Relaxed structures from a DFT study of the reaction Al(CH3)3(g) → Al(CH3)2* + CH3* (dissociative adsorption; Al(CH3)2 goes to the As atom and CH3 to the Al atom) at two bonded surface atoms (bare Al and bare As) on clean AlAs(110)

They can include metastable forms and reference structures, such as a clean host or a free molecule. Learned potentials proposed many of the starting structures, and made any amorphous part.

A slab (Al31As30C3H21), relaxed in r2SCAN+rVV10 with the first 24 atoms held:
85
Lattice="12.0183 0 0 0 11.331 0 0 0 27.5" pbc="T T F"
H 0 0.912 6
H 4.006 0.912 6
H 8.012 0.912 6
H 2.003 3.366 6.041
H 6.009 3.366 6.041
H 10.015 3.366 6.041
H 0 6.578 6
H 4.006 6.578 6
H 8.012 6.578 6
H 2.003 9.031 6.041
H 6.009 9.031 6.041
H 10.015 9.031 6.041
Al 0 0 7.29
Al 4.006 0 7.29
Al 8.012 0 7.29
As 2.003 4.249 7.29
As 6.009 4.249 7.29
As 10.015 4.249 7.29
Al 0 5.665 7.29
Al 4.006 5.665 7.29
Al 8.012 5.665 7.29
As 2.003 9.915 7.29
As 6.009 9.915 7.29
As 10.015 9.915 7.29
As 8.012 1.348 9.319
As 4.011 1.351 9.312
As 12.013 1.351 9.312
Al 2.003 2.756 9.254
Al 6.013 2.768 9.273
Al 10.011 2.768 9.273
As -0.001 7.007 9.323
As 4.007 7.007 9.322
As 8.012 7.007 9.321
Al 2.003 8.421 9.265
Al 6.011 8.421 9.263
Al 10.013 8.421 9.264
As 2.003 4.172 11.266
As 6.013 4.161 11.308
As 10.011 4.161 11.308
Al 4.017 5.59 11.308
Al 8.012 5.594 11.308
Al 12.008 5.59 11.308
As 2.003 9.833 11.287
As 6.021 9.816 11.296
As 10.003 9.816 11.296
Al 4.023 11.239 11.269
Al 12.002 11.239 11.269
Al 8.012 11.267 11.303
Al 2.003 2.685 13.217
As 4.039 1.351 13.268
As 8.012 1.388 13.307
As 11.986 1.351 13.268
As 0.014 7.006 13.302
As 3.992 7.007 13.301
As 8.012 7.022 13.322
Al 2.003 8.446 13.348
Al 6.008 2.829 13.41
Al 10.017 2.829 13.409
Al 5.993 8.433 13.365
Al 10.032 8.433 13.366
Al 4.014 10.85 14.83
Al 8.012 10.855 14.837
Al 12.01 10.851 14.83
Al 8.012 5.179 14.904
Al 0.017 5.408 15.155
Al 3.989 5.407 15.153
As 2.003 3.92 15.296
As 5.985 4.042 15.537
As 10.04 4.042 15.537
As 2.003 9.7 15.488
As 6.01 9.681 15.502
As 10.015 9.681 15.502
H 4.462 7.181 16.352
H 11.56 7.182 16.355
C 0.243 6.588 16.963
C 3.764 6.588 16.964
Al 2.005 5.462 17.146
H 0.867 7.418 17.333
H 3.143 7.418 17.338
H 4.353 6.196 17.797
H 11.676 6.197 17.798
C 2.003 4.841 18.982
H 1.119 4.234 19.192
H 2.88 4.222 19.189
H 2.01 5.67 19.696

A slab (Al31As30C3H21), relaxed in r2SCAN+rVV10 with the first 24 atoms held:
85
Lattice="12.0183 0 0 0 11.331 0 0 0 27.5" pbc="T T F"
H 0 0.912 6
H 4.006 0.912 6
H 8.012 0.912 6
H 2.003 3.366 6.041
H 6.009 3.366 6.041
H 10.015 3.366 6.041
H 0 6.578 6
H 4.006 6.578 6
H 8.012 6.578 6
H 2.003 9.031 6.041
H 6.009 9.031 6.041
H 10.015 9.031 6.041
Al 0 0 7.29
Al 4.006 0 7.29
Al 8.012 0 7.29
As 2.003 4.249 7.29
As 6.009 4.249 7.29
As 10.015 4.249 7.29
Al 0 5.665 7.29
Al 4.006 5.665 7.29
Al 8.012 5.665 7.29
As 2.003 9.915 7.29
As 6.009 9.915 7.29
As 10.015 9.915 7.29
As 0 1.339 9.318
As 4.007 1.345 9.325
As 8.013 1.347 9.319
Al 1.999 2.753 9.259
Al 6.011 2.758 9.266
Al 10.019 2.756 9.263
As 4.009 7.014 9.312
As 8.01 7.011 9.317
As 12.017 7.019 9.31
Al 2.006 8.431 9.269
Al 6.011 8.432 9.27
Al 10.01 8.432 9.273
As 6.017 4.144 11.306
As 2.003 4.168 11.284
As 10.013 4.152 11.296
Al 4.022 5.575 11.273
Al 8.016 5.588 11.292
Al 12.006 5.588 11.275
As 2.004 9.824 11.294
As 6.011 9.832 11.3
As 10.007 9.831 11.299
Al 12.014 11.248 11.3
Al 4.003 11.253 11.306
Al 8.012 11.265 11.303
As 4.013 7.039 13.249
As 12.007 7.069 13.248
As 4.001 1.337 13.342
As 12.004 1.29 13.309
As 8.017 1.356 13.327
Al 1.965 2.712 13.282
As 8.033 7.043 13.283
Al 6.005 2.766 13.382
Al 10.045 2.759 13.357
Al 2.007 8.473 13.382
Al 6.023 8.459 13.373
Al 10.019 8.515 13.408
Al 4.113 5.249 14.828
Al 8.005 5.208 14.834
Al 11.9 5.278 14.818
Al 3.988 10.783 14.894
Al 8.037 10.823 14.889
As 1.985 4.175 15.33
Al 0.021 11.086 15.269
As 6.029 4.006 15.533
As 9.993 4.016 15.508
As 1.999 9.613 15.502
As 6.023 9.652 15.515
As 10.032 9.685 15.546
H 1.38 1.305 16.139
C 0.454 1.14 16.702
H 11.726 1.934 16.652
H 4.058 1.654 16.78
Al 1.835 2.779 17.447
H 0.591 0.659 17.67
C 3.542 1.857 17.727
H 3.399 0.902 18.241
H 4.244 2.444 18.324
H 11.87 4.074 18.436
C 0.84 3.771 18.795
H 1.37 4.679 19.094
H 0.688 3.174 19.699

A slab (Al31As30C3H21), relaxed in r2SCAN+rVV10 with the first 24 atoms held:
85
Lattice="12.0183 0 0 0 11.331 0 0 0 27.5" pbc="T T F"
H 0 0.912 6
H 4.006 0.912 6
H 8.012 0.912 6
H 2.003 3.366 6.041
H 6.009 3.366 6.041
H 10.015 3.366 6.041
H 0 6.578 6
H 4.006 6.578 6
H 8.012 6.578 6
H 2.003 9.031 6.041
H 6.009 9.031 6.041
H 10.015 9.031 6.041
Al 0 0 7.29
Al 4.006 0 7.29
Al 8.012 0 7.29
As 2.003 4.249 7.29
As 6.009 4.249 7.29
As 10.015 4.249 7.29
Al 0 5.665 7.29
Al 4.006 5.665 7.29
Al 8.012 5.665 7.29
As 2.003 9.915 7.29
As 6.009 9.915 7.29
As 10.015 9.915 7.29
As 8.012 1.348 9.319
As 4.011 1.35 9.312
As 12.013 1.351 9.312
Al 2.003 2.756 9.253
Al 6.013 2.768 9.274
Al 10.011 2.768 9.273
As -0.001 7.007 9.322
As 4.007 7.007 9.323
As 8.012 7.007 9.321
Al 2.003 8.421 9.265
Al 6.011 8.421 9.264
Al 10.013 8.421 9.263
As 2.003 4.172 11.265
As 6.013 4.161 11.309
As 10.011 4.16 11.308
Al 4.016 5.589 11.309
Al 8.012 5.594 11.308
Al 12.008 5.589 11.307
As 2.003 9.834 11.287
As 6.021 9.815 11.296
As 10.003 9.815 11.296
Al 4.023 11.239 11.27
Al 12.002 11.239 11.269
Al 8.012 11.267 11.303
Al 2.003 2.684 13.216
As 4.039 1.35 13.269
As 8.012 1.387 13.308
As 11.986 1.35 13.268
As 0.014 7.006 13.301
As 3.992 7.007 13.302
As 8.013 7.022 13.322
Al 2.003 8.446 13.347
Al 6.008 2.83 13.41
Al 10.016 2.829 13.409
Al 5.993 8.433 13.366
Al 10.032 8.433 13.365
Al 4.014 10.85 14.83
Al 8.012 10.855 14.837
Al 12.011 10.851 14.83
Al 8.013 5.18 14.904
Al 0.018 5.405 15.152
Al 3.988 5.408 15.155
As 2.004 3.917 15.294
As 5.985 4.043 15.538
As 10.04 4.042 15.538
As 2.003 9.7 15.489
As 6.01 9.68 15.503
As 10.015 9.68 15.502
H 11.558 7.173 16.346
H 4.465 7.177 16.356
C 0.243 6.591 16.963
C 3.761 6.588 16.965
Al 2 5.458 17.145
H 0.859 7.429 17.327
H 3.141 7.421 17.332
H 4.345 6.197 17.802
H 11.674 6.206 17.799
C 2.006 4.832 18.98
H 1.127 4.22 19.192
H 2.888 4.218 19.181
H 2.012 5.66 19.696
